Relaxed structures: P-62m Pd2Si(10-10) on Immm Rb2PtS2(011)

4 cells of Pd2Si(10-10) on 4 of Rb2PtS2(011), with [1-213] along [100]; the film is strained by +2.1% and −3.7% in the plane and +1.3% along its normal. The learned potential PET-MAD placed the film on the substrate, for up to three pairs of terminations. DFT then relaxed up to 6 Å on each side of the interface, with the rest of the substrate held and the rest of the film rigid, and the same atoms of each slab alone.

The interface (72 Pd, 16 Pt, 32 Rb, 32 S and 36 Si atoms), relaxed in r2SCAN+rVV10:
188
Lattice="-7.283 0 0 0 -12.191 0 0 0 51.84" pbc="T T F"
Rb -3.644 -10.524 6.613
Rb -0.003 -10.524 6.613
Rb -5.465 -4.429 6.613
Rb -1.823 -4.429 6.613
S -5.467 -7.806 7.119
S -1.826 -7.806 7.119
S -3.646 -1.711 7.119
S -0.005 -1.711 7.119
Pt -3.648 -6.911 8.351
Pt -0.006 -6.911 8.351
Pt -5.468 -0.816 8.351
Pt -1.827 -0.816 8.351
S -3.647 -12.067 9.558
S -0.006 -12.067 9.558
S -5.468 -5.971 9.558
S -1.827 -5.971 9.558
Rb -5.466 -9.305 10.177
Rb -1.824 -9.305 10.177
Rb -3.645 -3.21 10.177
Rb -0.004 -3.21 10.177
Rb -3.642 -6.228 12.379
Rb 0 -6.228 12.379
Rb -5.462 -0.133 12.379
Rb -1.821 -0.133 12.379
S -3.642 -9.562 12.951
S 0 -9.562 12.951
S -5.462 -3.466 12.951
S -1.821 -3.466 12.951
Pt -5.462 -8.652 14.177
Pt -1.821 -8.652 14.177
Pt -3.642 -2.557 14.177
Pt 0 -2.557 14.177
S -3.642 -7.743 15.403
S 0 -7.743 15.403
S -5.462 -1.647 15.403
S -1.821 -1.647 15.403
Rb -3.642 -11.077 15.975
Rb 0 -11.077 15.975
Rb -5.462 -4.981 15.975
Rb -1.821 -4.981 15.975
Rb -5.462 -7.997 18.212
Rb -1.821 -7.997 18.212
Rb -3.642 -1.902 18.212
Rb 0 -1.902 18.212
S -5.462 -11.331 18.784
S -1.821 -11.331 18.784
S -3.642 -5.236 18.784
S 0 -5.236 18.784
Pt -3.642 -10.422 20.01
Pt 0 -10.422 20.01
Pt -5.462 -4.326 20.01
Pt -1.821 -4.326 20.01
S -5.462 -9.512 21.236
S -1.821 -9.512 21.236
S -3.642 -3.417 21.236
S 0 -3.417 21.236
Rb -3.642 -6.751 21.808
Rb 0 -6.751 21.808
Rb -5.462 -0.655 21.808
Rb -1.821 -0.655 21.808
Rb -3.657 -9.802 24.037
Rb -0.009 -9.792 24.02
Rb -5.442 -3.718 24.017
Rb -1.823 -3.695 24.019
S -1.868 -6.947 24.532
S -7.223 -0.846 24.541
S -5.479 -6.994 24.559
S -3.63 -0.872 24.566
Pt -0.033 -6.186 25.847
Pt -3.674 -6.196 25.892
Pt -5.422 -0.122 25.93
Pt -1.785 -0.099 25.857
S -7.279 -11.583 27.226
S -3.554 -11.528 27.209
S -5.527 -5.406 27.158
S -1.832 -5.415 27.19
Rb -0.003 -2.743 27.163
Rb -1.833 -8.705 27.257
Rb -5.546 -8.8 27.381
Rb -3.574 -2.704 27.391
Pd -2.867 -11.656 29.638
Pd -5.859 -5.574 29.641
Si -0.485 -12.093 29.824
Pd -4.072 -8.712 30.053
Si -3.681 -6.378 30.145
Pd -1.637 -5.194 30.125
Pd -0.491 -2.338 30.056
Si -5.554 -3.229 30.221
Si -1.79 -9.621 30.288
Pd -5.579 -11.295 30.437
Pd -7.074 -8.377 30.413
Pd -3.527 -2.133 30.454
Si -0.164 -6.397 31.704
Pd -3.992 -4.535 31.712
Pd -2.24 -7.549 31.806
Si -1.881 -3.323 31.821
Pd -1.598 -0.807 31.947
Si -3.965 -0.301 31.898
Si -5.536 -9.409 31.955
Pd -5.119 -7.015 32.01
Pd -6.846 -4.163 31.961
Pd -0.427 -10.573 32.07
Pd -3.209 -10.257 32.106
Pd -6.007 -1.506 32.149
Pd -7.246 -8.244 33.423
Pd -1.777 -5.268 33.386
Pd -3.582 -2.284 33.397
Pd -5.446 -11.336 33.47
Si -0.257 -0.228 33.849
Si -1.956 -9.4 33.904
Si -3.822 -6.32 33.867
Si -5.63 -3.352 33.864
Pd -0.846 -2.697 34.079
Pd -4.508 -8.785 34.165
Pd -6.377 -5.758 34.222
Pd -2.814 -11.945 34.29
Pd -7.243 -10.328 35.381
Pd -1.781 -7.28 35.381
Pd -3.602 -4.232 35.381
Pd -5.423 -1.184 35.381
Si -4.74 -10.937 35.705
Si -6.561 -7.889 35.705
Si -1.098 -4.842 35.705
Si -2.919 -1.794 35.705
Pd -2.694 -9.825 36.108
Pd -4.515 -6.777 36.108
Pd -6.336 -3.729 36.108
Pd -0.873 -0.682 36.108
Pd -3.231 -12.131 37.606
Pd -6.008 -11.659 37.607
Si -1.071 -10.951 37.605
Pd -5.051 -9.084 37.606
Pd -0.546 -8.612 37.607
Si -2.891 -7.903 37.605
Pd -6.872 -6.036 37.606
Pd -2.367 -5.564 37.607
Si -4.712 -4.855 37.605
Pd -1.41 -2.988 37.606
Pd -4.188 -2.516 37.607
Si -6.533 -1.808 37.605
Pd -2.695 -9.823 39.103
Pd -4.515 -6.776 39.103
Pd -6.336 -3.728 39.103
Pd -0.874 -0.68 39.103
Si -4.738 -10.937 39.509
Si -6.559 -7.889 39.509
Si -1.097 -4.841 39.509
Si -2.917 -1.794 39.509
Pd -7.244 -10.327 39.832
Pd -1.781 -7.279 39.832
Pd -3.602 -4.231 39.832
Pd -5.423 -1.184 39.832
Pd -2.723 -11.87 40.993
Pd -4.544 -8.823 40.993
Pd -6.365 -5.775 40.993
Pd -0.902 -2.727 40.993
Si -1.975 -9.402 41.325
Si -3.796 -6.354 41.325
Si -5.617 -3.306 41.325
Si -0.155 -0.258 41.325
Pd -5.422 -11.353 41.784
Pd -7.243 -8.305 41.784
Pd -1.781 -5.257 41.784
Pd -3.601 -2.21 41.784
Pd -3.248 -10.135 43.148
Pd -5.069 -7.088 43.148
Pd -6.89 -4.04 43.148
Pd -1.427 -0.992 43.148
Si -5.579 -9.42 43.318
Si -0.117 -6.372 43.318
Si -1.938 -3.324 43.318
Si -3.758 -0.276 43.318
Pd -0.42 -10.589 43.366
Pd -2.241 -7.541 43.366
Pd -4.061 -4.493 43.366
Pd -5.882 -1.446 43.366
Pd -5.301 -11.293 44.815
Pd -7.122 -8.245 44.815
Pd -1.659 -5.198 44.815
Pd -3.48 -2.15 44.815
Si -1.916 -9.371 45.056
Si -3.737 -6.324 45.056
Si -5.558 -3.276 45.056
Si -0.095 -0.228 45.056
Pd -2.361 -11.686 45.288
Pd -4.182 -8.638 45.288
Pd -6.003 -5.59 45.288
Pd -0.541 -2.543 45.288

The strained slab of P-62m Pd2Si(10-10) alone (72 Pd and 36 Si atoms), relaxed in r2SCAN+rVV10:
108
Lattice="-7.283 0 0 0 -12.191 0 0 0 28.8" pbc="T T F"
Pd -2.34 -11.674 6.716
Pd -4.159 -8.627 6.715
Pd -5.981 -5.579 6.715
Pd -0.519 -2.53 6.715
Si -1.891 -9.36 6.943
Si -3.713 -6.31 6.942
Si -5.535 -3.263 6.942
Si -0.073 -0.214 6.943
Pd -5.291 -11.298 7.186
Pd -7.11 -8.254 7.185
Pd -1.649 -5.203 7.184
Pd -3.47 -2.157 7.185
Pd -0.42 -10.597 8.633
Pd -2.239 -7.548 8.623
Pd -4.061 -4.501 8.627
Pd -5.882 -1.452 8.627
Si -5.569 -9.421 8.666
Si -0.106 -6.373 8.663
Si -1.928 -3.326 8.665
Si -3.748 -0.278 8.664
Pd -3.228 -10.134 8.854
Pd -5.048 -7.087 8.853
Pd -6.871 -4.038 8.853
Pd -1.408 -0.992 8.854
Pd -5.427 -11.37 10.2
Pd -7.249 -8.321 10.2
Pd -1.786 -5.275 10.199
Pd -3.608 -2.227 10.199
Si -1.983 -9.405 10.692
Si -3.805 -6.357 10.691
Si -5.626 -3.31 10.691
Si -0.163 -0.263 10.691
Pd -2.743 -11.894 11.004
Pd -4.564 -8.846 11.004
Pd -6.383 -5.797 11.002
Pd -0.924 -2.751 11.004
Pd -7.238 -10.336 12.175
Pd -1.776 -7.288 12.175
Pd -3.596 -4.241 12.175
Pd -5.417 -1.193 12.175
Si -4.734 -10.946 12.499
Si -6.555 -7.898 12.499
Si -1.093 -4.85 12.499
Si -2.913 -1.802 12.499
Pd -2.689 -9.834 12.902
Pd -4.509 -6.786 12.902
Pd -6.33 -3.738 12.902
Pd -0.868 -0.69 12.902
Pd -3.225 -12.14 14.4
Pd -6.003 -11.668 14.401
Si -1.065 -10.959 14.399
Pd -5.046 -9.092 14.4
Pd -0.541 -8.62 14.401
Si -2.886 -7.912 14.399
Pd -6.867 -6.044 14.4
Pd -2.361 -5.572 14.401
Si -4.706 -4.864 14.399
Pd -1.404 -2.997 14.4
Pd -4.182 -2.525 14.401
Si -6.527 -1.816 14.399
Pd -2.689 -9.832 15.897
Pd -4.51 -6.784 15.897
Pd -6.331 -3.736 15.897
Pd -0.868 -0.689 15.897
Si -4.732 -10.945 16.303
Si -6.553 -7.898 16.303
Si -1.091 -4.85 16.303
Si -2.912 -1.802 16.303
Pd -7.238 -10.335 16.626
Pd -1.776 -7.288 16.626
Pd -3.596 -4.24 16.626
Pd -5.417 -1.192 16.626
Pd -2.717 -11.879 17.787
Pd -4.538 -8.831 17.787
Pd -6.359 -5.784 17.787
Pd -0.897 -2.736 17.787
Si -1.97 -9.41 18.119
Si -3.791 -6.362 18.119
Si -5.611 -3.315 18.119
Si -0.149 -0.267 18.119
Pd -5.417 -11.361 18.578
Pd -7.237 -8.314 18.578
Pd -1.775 -5.266 18.578
Pd -3.596 -2.218 18.578
Pd -3.243 -10.144 19.942
Pd -5.063 -7.096 19.942
Pd -6.884 -4.048 19.942
Pd -1.422 -1.001 19.942
Si -5.573 -9.428 20.111
Si -0.111 -6.38 20.111
Si -1.932 -3.333 20.111
Si -3.753 -0.285 20.111
Pd -0.414 -10.597 20.16
Pd -2.235 -7.55 20.16
Pd -4.056 -4.502 20.16
Pd -5.877 -1.454 20.16
Pd -5.295 -11.302 21.609
Pd -7.116 -8.254 21.609
Pd -1.654 -5.206 21.609
Pd -3.474 -2.158 21.609
Si -1.911 -9.38 21.85
Si -3.731 -6.332 21.85
Si -5.552 -3.284 21.85
Si -0.09 -0.237 21.85
Pd -2.356 -11.694 22.082
Pd -4.176 -8.647 22.082
Pd -5.997 -5.599 22.082
Pd -0.535 -2.551 22.082

The interface (72 Pd, 16 Pt, 32 Rb, 32 S and 36 Si atoms), relaxed in r2SCAN+rVV10:
188
Lattice="-7.283 0 0 0 -12.191 0 0 0 51.84" pbc="T T F"
Rb -3.644 -10.524 6.675
Rb -0.003 -10.524 6.675
Rb -5.465 -4.429 6.675
Rb -1.823 -4.429 6.675
S -5.467 -7.806 7.18
S -1.826 -7.806 7.18
S -3.646 -1.711 7.18
S -0.005 -1.711 7.18
Pt -3.648 -6.911 8.412
Pt -0.006 -6.911 8.412
Pt -5.468 -0.816 8.412
Pt -1.827 -0.816 8.412
S -3.647 -12.067 9.62
S -0.006 -12.067 9.62
S -5.468 -5.971 9.62
S -1.827 -5.971 9.62
Rb -5.466 -9.305 10.238
Rb -1.824 -9.305 10.238
Rb -3.645 -3.21 10.238
Rb -0.004 -3.21 10.238
Rb -3.642 -6.228 12.441
Rb 0 -6.228 12.441
Rb -5.462 -0.133 12.441
Rb -1.821 -0.133 12.441
S -3.642 -9.562 13.012
S 0 -9.562 13.012
S -5.462 -3.466 13.012
S -1.821 -3.466 13.012
Pt -5.462 -8.652 14.239
Pt -1.821 -8.652 14.239
Pt -3.642 -2.557 14.239
Pt 0 -2.557 14.239
S -3.642 -7.743 15.465
S 0 -7.743 15.465
S -5.462 -1.647 15.465
S -1.821 -1.647 15.465
Rb -3.642 -11.077 16.037
Rb 0 -11.077 16.037
Rb -5.462 -4.981 16.037
Rb -1.821 -4.981 16.037
Rb -5.462 -7.997 18.274
Rb -1.821 -7.997 18.274
Rb -3.642 -1.902 18.274
Rb 0 -1.902 18.274
S -5.462 -11.331 18.846
S -1.821 -11.331 18.846
S -3.642 -5.236 18.846
S 0 -5.236 18.846
Pt -3.642 -10.422 20.072
Pt 0 -10.422 20.072
Pt -5.462 -4.326 20.072
Pt -1.821 -4.326 20.072
S -5.462 -9.512 21.298
S -1.821 -9.512 21.298
S -3.642 -3.417 21.298
S 0 -3.417 21.298
Rb -3.642 -6.751 21.87
Rb 0 -6.751 21.87
Rb -5.462 -0.655 21.87
Rb -1.821 -0.655 21.87
Rb -7.274 -9.775 24.094
Rb -3.658 -9.838 24.06
Rb -5.471 -3.7 24.111
Rb -1.812 -3.695 24.082
S -5.438 -7.006 24.62
S -1.85 -6.969 24.578
S -0.009 -0.79 24.627
S -3.628 -0.872 24.68
Pt -3.647 -6.185 25.942
Pt -0.002 -6.219 25.897
Pt -5.45 -0.121 26.004
Pt -1.827 -0.103 26.026
Rb -1.919 -8.897 27.194
S -5.518 -5.412 27.235
S -1.77 -5.383 27.166
S -7.254 -11.526 27.328
Rb -3.607 -2.885 27.344
Rb -0.034 -2.644 27.346
S -3.672 -11.756 27.471
Rb -5.475 -8.723 27.465
Pd -1.456 -4.866 29.602
Pd -5.032 -10.89 29.748
Pd -5.521 -4.774 29.748
Pd -3.444 -0.961 29.742
Pd -7.149 -7.13 29.809
Si -7.24 -11.852 29.899
Pd -2.101 -10.745 30.19
Si -3.45 -5.94 30.171
Si -5.445 -2.337 30.189
Si -1.873 -8.336 30.302
Pd -0.686 -1.993 30.426
Pd -4.399 -8.148 30.495
Pd -7.039 -9.602 31.423
Pd -3.433 -3.484 31.365
Si -1.066 -4.101 31.841
Pd -5.31 -0.499 31.809
Pd -1.626 -6.487 31.89
Si -4.677 -10.255 31.963
Si -6.449 -7.282 31.991
Si -2.81 -1.148 31.95
Pd -0.832 -12.105 32.279
Pd -4.532 -5.977 32.303
Pd -6.206 -3.201 32.274
Pd -2.611 -9.166 32.415
Pd -1.301 -2.293 33.693
Pd -3.229 -11.508 33.815
Pd -4.985 -8.384 33.786
Pd -2.404 -4.78 33.848
Pd -4.1 -1.936 33.843
Si -6.477 -1.145 33.828
Pd -6.02 -10.939 33.862
Si -1.073 -10.326 33.87
Pd -0.473 -8.033 33.865
Si -2.848 -7.188 33.88
Pd -6.905 -5.408 33.891
Si -4.741 -4.21 33.9
Pd -2.686 -9.173 35.343
Pd -4.507 -6.125 35.343
Pd -6.328 -3.077 35.343
Pd -0.865 -0.029 35.343
Si -4.729 -10.286 35.748
Si -6.55 -7.238 35.748
Si -1.088 -4.191 35.748
Si -2.909 -1.143 35.748
Pd -7.235 -9.676 36.071
Pd -1.773 -6.628 36.071
Pd -3.594 -3.581 36.071
Pd -5.414 -0.533 36.071
Pd -2.683 -11.201 37.293
Pd -4.504 -8.153 37.293
Pd -6.324 -5.105 37.293
Pd -0.862 -2.058 37.293
Si -0.179 -11.81 37.616
Si -2 -8.762 37.616
Si -3.821 -5.715 37.616
Si -5.642 -2.667 37.616
Pd -5.417 -10.698 38.02
Pd -7.238 -7.65 38.02
Pd -1.775 -4.603 38.02
Pd -3.596 -1.555 38.02
Si -3.793 -11.824 39.517
Pd -0.491 -9.957 39.517
Pd -3.269 -9.485 39.519
Si -5.614 -8.776 39.517
Pd -2.312 -6.909 39.517
Pd -5.09 -6.437 39.519
Si -0.152 -5.728 39.517
Pd -4.133 -3.861 39.517
Pd -6.91 -3.389 39.519
Si -1.972 -2.681 39.517
Pd -5.953 -0.813 39.517
Pd -1.448 -0.342 39.519
Pd -5.409 -10.688 41.029
Pd -7.229 -7.64 41.029
Pd -1.767 -4.592 41.029
Pd -3.588 -1.545 41.029
Si -0.179 -11.808 41.397
Si -2 -8.76 41.397
Si -3.82 -5.712 41.397
Si -5.641 -2.664 41.397
Pd -2.641 -11.175 41.689
Pd -4.462 -8.127 41.689
Pd -6.283 -5.079 41.689
Pd -0.821 -2.031 41.689
Pd -0.028 -9.706 42.922
Pd -1.849 -6.659 42.922
Pd -3.67 -3.611 42.922
Pd -5.491 -0.563 42.922
Si -4.823 -10.346 43.323
Si -6.644 -7.298 43.323
Si -1.181 -4.25 43.323
Si -3.002 -1.203 43.323
Pd -2.75 -9.195 43.654
Pd -4.571 -6.148 43.654
Pd -6.392 -3.1 43.654
Pd -0.93 -0.052 43.654
Pd -3.357 -11.564 44.833
Pd -5.177 -8.516 44.833
Pd -6.998 -5.468 44.833
Pd -1.536 -2.42 44.833
Si -1.192 -10.367 45.107
Si -3.013 -7.319 45.107
Si -4.834 -4.271 45.107
Si -6.655 -1.224 45.107
Pd -6.189 -11.102 45.205
Pd -0.727 -8.054 45.205
Pd -2.548 -5.006 45.205
Pd -4.368 -1.958 45.205

The strained slab of P-62m Pd2Si(10-10) alone (72 Pd and 36 Si atoms), relaxed in r2SCAN+rVV10:
108
Lattice="-7.283 0 0 0 -12.191 0 0 0 28.8" pbc="T T F"
Pd -5.144 -10.86 6.671
Pd -0.061 -7.352 6.656
Pd -1.507 -4.761 6.674
Pd -3.692 -1.256 6.659
Si -7.235 -11.893 7.095
Si -2.05 -8.57 7.054
Si -3.591 -5.812 7.096
Si -5.675 -2.487 7.056
Pd -2.209 -10.997 7.199
Pd -5.848 -4.914 7.201
Pd -4.511 -8.106 7.316
Pd -0.85 -2.006 7.311
Pd -7.194 -9.631 8.452
Pd -3.561 -3.538 8.452
Pd -1.734 -6.594 8.709
Pd -5.377 -0.503 8.706
Si -6.535 -7.226 8.81
Si -2.889 -1.137 8.813
Si -4.792 -10.2 8.85
Si -1.155 -4.095 8.85
Pd -2.716 -9.174 9.289
Pd -4.503 -6.133 9.326
Pd -6.356 -3.083 9.289
Pd -0.863 -0.034 9.323
Pd -3.248 -11.495 10.768
Pd -6.031 -10.957 10.777
Si -1.094 -10.298 10.753
Pd -5.015 -8.438 10.848
Pd -0.49 -8 10.765
Si -2.854 -7.237 10.813
Pd -6.89 -5.401 10.77
Pd -2.39 -4.859 10.777
Si -4.737 -4.204 10.754
Pd -1.373 -2.34 10.842
Pd -4.132 -1.905 10.765
Si -6.496 -1.142 10.811
Pd -2.679 -9.165 12.268
Pd -4.5 -6.117 12.268
Pd -6.321 -3.07 12.268
Pd -0.859 -0.022 12.268
Si -4.723 -10.279 12.674
Si -6.543 -7.231 12.674
Si -1.081 -4.183 12.674
Si -2.902 -1.136 12.674
Pd -7.228 -9.669 12.996
Pd -1.766 -6.621 12.996
Pd -3.587 -3.573 12.996
Pd -5.407 -0.525 12.996
Pd -2.676 -11.193 14.218
Pd -4.497 -8.146 14.218
Pd -6.318 -5.098 14.218
Pd -0.855 -2.05 14.218
Si -0.173 -11.803 14.541
Si -1.993 -8.755 14.541
Si -3.814 -5.707 14.541
Si -5.635 -2.66 14.541
Pd -5.41 -10.691 14.945
Pd -7.231 -7.643 14.945
Pd -1.768 -4.595 14.945
Pd -3.589 -1.547 14.945
Si -3.786 -11.816 16.442
Pd -0.484 -9.949 16.443
Pd -3.262 -9.477 16.444
Si -5.607 -8.769 16.442
Pd -2.305 -6.901 16.443
Pd -5.083 -6.43 16.444
Si -0.145 -5.721 16.442
Pd -4.126 -3.854 16.443
Pd -6.903 -3.382 16.444
Si -1.965 -2.673 16.442
Pd -5.947 -0.806 16.443
Pd -1.441 -0.334 16.444
Pd -5.402 -10.681 17.954
Pd -7.222 -7.633 17.954
Pd -1.76 -4.585 17.954
Pd -3.581 -1.537 17.954
Si -0.172 -11.8 18.322
Si -1.993 -8.753 18.322
Si -3.814 -5.705 18.322
Si -5.634 -2.657 18.322
Pd -2.635 -11.167 18.614
Pd -4.455 -8.12 18.614
Pd -6.276 -5.072 18.614
Pd -0.814 -2.024 18.614
Pd -0.022 -9.699 19.847
Pd -1.842 -6.651 19.847
Pd -3.663 -3.603 19.847
Pd -5.484 -0.556 19.847
Si -4.816 -10.339 20.249
Si -6.637 -7.291 20.249
Si -1.174 -4.243 20.249
Si -2.995 -1.195 20.249
Pd -2.744 -9.188 20.579
Pd -4.564 -6.14 20.579
Pd -6.385 -3.093 20.579
Pd -0.923 -0.045 20.579
Pd -3.35 -11.556 21.758
Pd -5.17 -8.508 21.758
Pd -6.991 -5.461 21.758
Pd -1.529 -2.413 21.758
Si -1.186 -10.359 22.032
Si -3.006 -7.312 22.032
Si -4.827 -4.264 22.032
Si -6.648 -1.216 22.032
Pd -6.183 -11.094 22.13
Pd -0.72 -8.046 22.13
Pd -2.541 -4.999 22.13
Pd -4.362 -1.951 22.13

The interface (72 Pd, 16 Pt, 32 Rb, 32 S and 36 Si atoms), relaxed in r2SCAN+rVV10:
188
Lattice="-7.283 0 0 0 -12.191 0 0 0 51.84" pbc="T T F"
Rb -3.644 -10.524 6.555
Rb -0.003 -10.524 6.555
Rb -5.465 -4.429 6.555
Rb -1.823 -4.429 6.555
S -5.467 -7.806 7.06
S -1.826 -7.806 7.06
S -3.646 -1.711 7.06
S -0.005 -1.711 7.06
Pt -3.648 -6.911 8.292
Pt -0.006 -6.911 8.292
Pt -5.468 -0.816 8.292
Pt -1.827 -0.816 8.292
S -3.647 -12.067 9.5
S -0.006 -12.067 9.5
S -5.468 -5.971 9.5
S -1.827 -5.971 9.5
Rb -5.466 -9.305 10.118
Rb -1.824 -9.305 10.118
Rb -3.645 -3.21 10.118
Rb -0.004 -3.21 10.118
Rb -3.642 -6.228 12.32
Rb 0 -6.228 12.32
Rb -5.462 -0.133 12.32
Rb -1.821 -0.133 12.32
S -3.642 -9.562 12.892
S 0 -9.562 12.892
S -5.462 -3.466 12.892
S -1.821 -3.466 12.892
Pt -5.462 -8.652 14.118
Pt -1.821 -8.652 14.118
Pt -3.642 -2.557 14.118
Pt 0 -2.557 14.118
S -3.642 -7.743 15.345
S 0 -7.743 15.345
S -5.462 -1.647 15.345
S -1.821 -1.647 15.345
Rb -3.642 -11.077 15.916
Rb 0 -11.077 15.916
Rb -5.462 -4.981 15.916
Rb -1.821 -4.981 15.916
Rb -5.462 -7.997 18.153
Rb -1.821 -7.997 18.153
Rb -3.642 -1.902 18.153
Rb 0 -1.902 18.153
S -5.462 -11.331 18.725
S -1.821 -11.331 18.725
S -3.642 -5.236 18.725
S 0 -5.236 18.725
Pt -3.642 -10.422 19.951
Pt 0 -10.422 19.951
Pt -5.462 -4.326 19.951
Pt -1.821 -4.326 19.951
S -5.462 -9.512 21.178
S -1.821 -9.512 21.178
S -3.642 -3.417 21.178
S 0 -3.417 21.178
Rb -3.642 -6.751 21.749
Rb 0 -6.751 21.749
Rb -5.462 -0.655 21.749
Rb -1.821 -0.655 21.749
Rb -5.457 -3.709 23.948
Rb -3.651 -9.812 23.973
Rb -0.039 -9.806 23.978
Rb -1.806 -3.7 23.973
S -1.915 -6.964 24.528
S -5.527 -6.942 24.5
S -7.207 -0.879 24.48
S -3.608 -0.877 24.473
Pt -0.074 -6.188 25.824
Pt -5.409 -0.116 25.837
Pt -1.761 -0.133 25.79
Pt -3.732 -6.198 25.871
S -3.529 -11.551 27.121
Rb -5.512 -8.846 27.088
S -1.881 -5.398 27.144
S -7.257 -11.579 27.164
S -5.595 -5.456 27.192
Rb -3.699 -2.774 27.157
Rb -7.194 -2.666 27.251
Rb -1.881 -8.759 27.412
Pd -6.517 -5.678 29.625
Si -1.598 -4.884 29.65
Pd -2.935 -11.833 29.668
Pd -0.006 -12.105 29.762
Pd -1.301 -2.476 29.933
Si -5.15 -10.927 29.977
Pd -4.819 -8.607 30.016
Si -7.148 -7.961 30.138
Pd -3.77 -6.109 30.057
Si -3.599 -1.881 30.178
Pd -5.7 -3.002 30.411
Pd -1.989 -9.163 30.53
Pd -1.374 -6.607 31.315
Pd -6.794 -9.936 31.44
Pd -3.162 -3.858 31.384
Pd -5.094 -0.565 31.435
Si -1.51 -11.231 31.62
Si -5.259 -4.978 31.678
Si -7.228 -1.582 31.697
Si -3.445 -7.749 31.811
Pd -4.042 -10.332 32.139
Pd -0.394 -4.191 32.058
Pd -6.018 -7.281 32.2
Pd -2.44 -1.222 32.232
Pd -6.767 -11.825 33.415
Pd -1.154 -8.624 33.373
Pd -3.098 -5.739 33.4
Pd -4.774 -2.587 33.386
Si -6.036 -9.418 33.688
Si -0.638 -6.223 33.666
Si -2.379 -3.369 33.659
Si -4.273 -0.138 33.714
Pd -2.171 -11.251 34.016
Pd -5.835 -5.159 34.032
Pd -0.357 -2.182 34.017
Pd -3.998 -8.274 34.062
Pd -4.548 -10.556 35.568
Pd -0.043 -10.084 35.569
Si -2.388 -9.375 35.567
Pd -6.369 -7.508 35.568
Pd -1.864 -7.036 35.569
Si -4.209 -6.327 35.567
Pd -0.907 -4.46 35.568
Pd -3.684 -3.988 35.569
Si -6.029 -3.28 35.567
Pd -2.727 -1.413 35.568
Pd -5.505 -0.941 35.569
Si -0.567 -0.232 35.567
Pd -2.191 -11.296 37.065
Pd -4.012 -8.248 37.065
Pd -5.833 -5.2 37.065
Pd -0.371 -2.152 37.065
Si -6.056 -9.361 37.47
Si -0.593 -6.314 37.47
Si -2.414 -3.266 37.47
Si -4.235 -0.218 37.47
Pd -6.74 -11.799 37.793
Pd -1.278 -8.751 37.793
Pd -3.099 -5.703 37.793
Pd -4.92 -2.656 37.793
Pd -4.009 -10.276 39.015
Pd -5.83 -7.228 39.015
Pd -0.367 -4.18 39.015
Pd -2.188 -1.133 39.015
Si -1.505 -10.885 39.338
Si -3.326 -7.838 39.338
Si -5.147 -4.79 39.338
Si -6.968 -1.742 39.338
Pd -6.743 -9.773 39.742
Pd -1.281 -6.726 39.742
Pd -3.101 -3.678 39.742
Pd -4.922 -0.63 39.742
Pd -0.018 -12.103 41.167
Si -5.122 -10.903 41.211
Pd -1.839 -9.056 41.167
Si -6.943 -7.855 41.211
Pd -3.659 -6.008 41.167
Si -1.481 -4.808 41.211
Pd -5.48 -2.96 41.167
Si -3.302 -1.76 41.211
Pd -2.779 -11.617 41.254
Pd -4.6 -8.569 41.254
Pd -6.42 -5.521 41.254
Pd -0.958 -2.473 41.254
Pd -6.783 -9.797 42.657
Pd -1.321 -6.749 42.657
Pd -3.141 -3.701 42.657
Pd -4.962 -0.653 42.657
Si -1.542 -10.863 43.159
Si -3.363 -7.816 43.159
Si -5.184 -4.768 43.159
Si -7.005 -1.72 43.159
Pd -4.069 -10.294 43.466
Pd -5.89 -7.246 43.466
Pd -0.427 -4.198 43.466
Pd -2.248 -1.151 43.466
Pd -6.549 -11.714 44.669
Pd -1.087 -8.667 44.669
Pd -2.907 -5.619 44.669
Pd -4.728 -2.571 44.669
Si -6.004 -9.335 44.912
Si -0.542 -6.287 44.912
Si -2.363 -3.239 44.912
Si -4.184 -0.191 44.912
Pd -2.126 -11.248 45.341
Pd -3.947 -8.2 45.341
Pd -5.768 -5.152 45.341
Pd -0.305 -2.104 45.341
